Relaxed surfaces of AlSe2Tl2Br (I-4m2)

Miller indices refer to the conventional cell with roughly a = 3.9 Å, c = 21.2 Å. A slab's termination, or an adsorbate's site, needn't be the most stable one. Unless it was free, the lattice is the bulk crystal's, which may come from another functional.

A (001) slab (2 Al, 2 Br, 4 Se and 4 Tl atoms), relaxed in r2SCAN+rVV10 with the first 6 atoms held:
12
Lattice="5.4529 0 0 0 5.4529 0 0 0 25.4197" pbc="T T F"
Tl 4.09 1.363 11.223
Tl 1.363 4.09 11.223
Se 1.363 1.363 13.268
Se 4.09 4.09 13.268
Al 2.726 0 14.722
Al 0 2.726 14.722
Tl 1.363 4.09 7.602
Br 1.363 1.363 9.196
Br 4.09 4.09 9.18
Se 4.09 1.363 16.181
Se 1.363 4.09 16.178
Tl 1.363 1.363 17.823

A (114) slab (10 Al, 10 Br, 20 Se and 20 Tl atoms), relaxed in r2SCAN+rVV10 with the first 22 atoms held:
60
Lattice="10.9058 0 0 2.7265 12.295 0 0 0 26.6182" pbc="T T F"
Se 6.816 11.784 11.51
Se 12.269 11.784 11.51
Tl 4.09 6.137 11.758
Tl 9.543 6.137 11.758
Al 2.726 9.877 12.087
Al 8.179 9.877 12.087
Tl 1.363 1.321 12.417
Tl 6.816 1.321 12.417
Se 6.816 7.969 12.664
Se 12.269 7.969 12.664
Br 4.09 3.125 13.309
Br 9.543 3.125 13.309
Se 4.09 10.575 13.954
Se 9.543 10.575 13.954
Tl 1.363 4.928 14.201
Tl 6.816 4.928 14.201
Al 5.453 8.667 14.531
Al 10.906 8.667 14.531
Tl 4.09 0.112 14.861
Tl 9.543 0.112 14.861
Se 4.09 6.76 15.108
Se 9.543 6.76 15.108
Se 6.702 10.485 7.567
Tl 1.542 3.911 7.757
Tl 6.799 4.465 7.771
Se 11.979 10.643 7.789
Br 9.783 5.541 8.126
Br 3.975 5.762 8.333
Tl 7.005 7.886 8.543
Se 1.455 0.746 9.093
Tl 12.124 7.621 9.146
Se 6.972 1.104 9.296
Al 2.616 11.315 9.388
Al 5.711 11.188 9.47
Al 10.477 11.229 9.514
Tl 4.288 2.436 9.986
Tl 9.519 2.694 9.976
Se 3.975 9.401 10.098
Se 9.42 9.202 10.19
Br 1.45 4.408 10.796
Br 6.827 4.482 10.834
Br 1.368 1.807 15.792
Br 6.899 1.8 15.811
Se 12.151 9.351 16.422
Se 6.703 9.133 16.529
Tl 4.088 3.549 16.61
Tl 9.66 3.722 16.604
Al 2.324 7.33 17.084
Al 5.358 7.208 17.236
Al 8.433 7.329 17.154
Se 1.495 5.172 17.28
Se 6.912 5.474 17.543
Tl 3.966 10.93 17.487
Tl 9.705 10.638 18.064
Br 3.893 0.616 18.337
Br 9.8 0.693 18.435
Tl 6.835 1.732 18.81
Se 3.808 7.885 18.83
Tl 1.441 2.43 19.028
Se 9.434 8.054 19.049
